Relaxed structures from a DFT study of Ti at the (21-31) twin boundary in hcp Ru

They can include metastable forms and reference structures, such as a clean host or a free molecule. Learned potentials proposed many of the starting structures, and made any amorphous part.

A bicrystal and its third vector (Ru167Ti), relaxed in r2SCAN:
168
Lattice="8.6692 6.1701 0.001 -6.474 6.1701 0.0045 -0.0057 0.0121 24.8897" pbc="T T T"
Ru -2.414 6.279 0.578
Ru 2.634 6.277 0.573
Ru 7.681 6.274 0.573
Ru -1.916 2.558 0.913
Ru 3.131 2.563 0.916
Ru 1.707 8.731 0.915
Ru -0.532 4.717 1.591
Ru 4.516 4.717 1.588
Ru 3.089 10.888 1.592
Ru 0.553 2.305 1.69
Ru -0.874 8.476 1.689
Ru 4.175 8.475 1.691
Ru -3.014 4.412 2.402
Ru 2.033 4.412 2.405
Ru 0.608 10.581 2.407
Ru -4.113 6.793 2.517
Ru 0.934 6.793 2.512
Ru 5.983 6.792 2.514
Ru -0.156 0.362 3.263
Ru -1.584 6.532 3.266
Ru 3.465 6.531 3.264
Ru -1.244 2.755 3.477
Ru 3.805 2.757 3.48
Ru 2.379 8.926 3.48
Ru 1.276 2.462 4.163
Ru -0.148 8.633 4.164
Ru 4.898 8.632 4.164
Ru -4.862 4.867 4.259
Ru 0.184 4.867 4.258
Ru 5.234 4.867 4.258
Ru -2.339 4.575 4.992
Ru 2.71 4.576 4.996
Ru 1.283 10.746 4.998
Ru -3.403 6.973 5.144
Ru 1.645 6.973 5.14
Ru 6.692 6.972 5.14
Ru 0.545 0.511 5.86
Ru -0.881 6.682 5.857
Ru 4.167 6.682 5.862
Ru -0.531 2.931 6.022
Ru -1.956 9.102 6.024
Ru 3.089 9.102 6.026
Ru 2.001 2.619 6.739
Ru 0.572 8.792 6.738
Ru 5.62 8.79 6.738
Ru -4.134 5.036 6.881
Ru 0.918 5.037 6.878
Ru 5.965 5.038 6.88
Ru -1.609 4.754 7.628
Ru 3.444 4.754 7.636
Ru 2.012 10.923 7.644
Ru -2.666 7.148 7.766
Ru 2.387 7.149 7.763
Ru 7.434 7.146 7.763
Ru -0.153 6.845 8.472
Ru -5.195 6.851 8.483
Ru 4.905 6.852 8.482
Ru 0.19 3.097 8.595
Ru -1.235 9.269 8.605
Ru 3.816 9.27 8.6
Ru -2.309 2.801 9.284
Ru 2.741 2.801 9.288
Ru 1.321 8.977 9.291
Ru -3.444 5.186 9.532
Ru 1.619 5.173 9.513
Ru 6.652 5.183 9.544
Ru -0.918 4.909 10.228
Ru 4.124 4.896 10.269
Ru 2.694 11.066 10.272
Ru -0.537 1.12 10.362
Ru -1.964 7.286 10.377
Ru 3.108 7.287 10.37
Ru 0.599 7.044 10.974
Ru -4.485 7.069 11.038
Ru 5.636 7.064 11.044
Ru 0.933 3.248 11.086
Ru -0.498 9.377 11.105
Ru 4.557 9.389 11.102
Ru -1.643 2.949 11.864
Ru 3.373 2.918 11.886
Ru 1.948 9.083 11.879
Ru -2.827 5.425 12.196
Ru 2.258 5.457 12.188
Ru 7.307 5.45 12.209
Ru -5.494 6.103 13.015
Ti -0.552 6.083 12.971
Ru 4.607 6.094 13.017
Ru 0.543 3.571 13.385
Ru -0.934 9.793 13.365
Ru 4.097 9.8 13.36
Ru -0.916 1.471 14.043
Ru 2.695 7.633 14.034
Ru -1.974 3.885 14.127
Ru 3.066 3.915 14.133
Ru -2.344 7.674 14.087
Ru 1.638 10.06 14.141
Ru 1.568 1.77 14.875
Ru 0.16 7.986 14.907
Ru 5.191 7.954 14.858
Ru -3.781 5.569 14.952
Ru 1.26 5.56 14.969
Ru 6.295 5.569 14.965
Ru -1.28 5.834 15.727
Ru 3.772 5.847 15.713
Ru 2.344 12.004 15.719
Ru -0.197 3.45 15.933
Ru -1.628 9.622 15.933
Ru 3.43 9.611 15.933
Ru -2.713 3.737 16.612
Ru 2.334 3.734 16.615
Ru 0.908 9.895 16.622
Ru -3.062 7.508 16.726
Ru 2.009 7.5 16.726
Ru 7.046 7.501 16.712
Ru 0.895 1.625 17.455
Ru -0.519 7.789 17.453
Ru 4.528 7.795 17.455
Ru -4.505 5.397 17.588
Ru 0.541 5.394 17.596
Ru 5.59 5.4 17.593
Ru -1.982 5.689 18.313
Ru 3.067 5.686 18.317
Ru 1.641 11.856 18.312
Ru -0.904 3.268 18.478
Ru 4.145 3.267 18.479
Ru 2.718 9.437 18.48
Ru -3.435 3.579 19.192
Ru 1.613 3.58 19.193
Ru 0.187 9.751 19.196
Ru -3.779 7.331 19.344
Ru 1.27 7.331 19.34
Ru 6.319 7.329 19.339
Ru 0.171 1.445 20.096
Ru -1.257 7.615 20.095
Ru 3.793 7.614 20.092
Ru -5.25 5.224 20.214
Ru -0.203 5.223 20.219
Ru 4.847 5.222 20.216
Ru -2.716 5.517 20.935
Ru 2.332 5.516 20.938
Ru 7.38 5.517 20.932
Ru -1.63 3.102 21.053
Ru 3.419 3.1 21.055
Ru 1.993 9.27 21.055
Ru 0.869 3.396 21.74
Ru -0.557 9.566 21.742
Ru 4.491 9.569 21.739
Ru -4.467 7.186 21.997
Ru 0.58 7.187 21.993
Ru 5.628 7.187 21.989
Ru -0.51 1.303 22.716
Ru -1.937 7.473 22.722
Ru 3.112 7.472 22.721
Ru -0.898 5.085 22.818
Ru 4.148 5.085 22.815
Ru 2.723 11.255 22.82
Ru -2.372 2.979 23.545
Ru 2.676 2.978 23.547
Ru -3.441 5.312 23.489
Ru 1.607 5.312 23.488
Ru 6.654 5.313 23.483
Ru 1.249 9.149 23.548
Ru 0.223 3.276 24.316
Ru -1.204 9.446 24.316
Ru 3.846 9.445 24.316
Ru -5.117 6.919 24.673
Ru -0.068 6.918 24.669
Ru 4.98 6.919 24.67

A bicrystal and its third vector (Ru55Ti), relaxed in r2SCAN:
56
Lattice="5.0477 0 -0.0034 -1.4262 6.1701 0.0082 -0.0165 0.0291 24.9418" pbc="T T T"
Ru 4.064 0.1 0.572
Ru 3.141 2.554 0.915
Ru -0.529 4.712 1.595
Ru 0.559 2.304 1.691
Ru 2.038 4.407 2.407
Ru 2.364 0.617 2.511
Ru 4.896 0.358 3.264
Ru 3.809 2.752 3.479
Ru 1.282 2.457 4.164
Ru 0.19 4.863 4.26
Ru 2.713 4.572 4.996
Ru 3.075 0.797 5.143
Ru 0.549 0.508 5.858
Ru -0.527 2.926 6.026
Ru 2.005 2.617 6.74
Ru 0.919 5.03 6.882
Ru 3.443 4.748 7.637
Ru 3.811 0.975 7.762
Ru 1.279 0.669 8.476
Ru 0.193 3.094 8.606
Ru 2.745 2.8 9.297
Ru 1.621 5.169 9.526
Ru -0.913 4.905 10.258
Ru 4.538 1.119 10.377
Ru 2.023 0.89 10.979
Ru 0.926 3.225 11.115
Ru 3.375 2.924 11.916
Ru 2.219 5.437 12.185
Ti -0.577 6.166 12.993
Ru 0.531 3.577 13.423
Ru 4.056 1.518 14.113
Ru 3.07 3.947 14.158
Ru 1.54 1.824 14.967
Ru 1.251 5.579 15.001
Ru -1.302 5.882 15.772
Ru -0.231 3.492 15.983
Ru 2.307 3.764 16.663
Ru 3.392 1.373 16.781
Ru 0.879 1.661 17.512
Ru 0.519 5.435 17.645
Ru 3.041 5.724 18.362
Ru 4.12 3.306 18.53
Ru 1.588 3.62 19.248
Ru 2.672 1.197 19.393
Ru 0.146 1.485 20.15
Ru -0.228 5.26 20.27
Ru 2.306 5.554 20.989
Ru 3.394 3.141 21.111
Ru 0.845 3.435 21.793
Ru 1.981 1.057 22.048
Ru 4.514 1.343 22.772
Ru -0.923 5.124 22.87
Ru 1.583 5.351 23.54
Ru 2.652 3.02 23.602
Ru 0.202 3.314 24.37
Ru 1.337 0.783 24.723
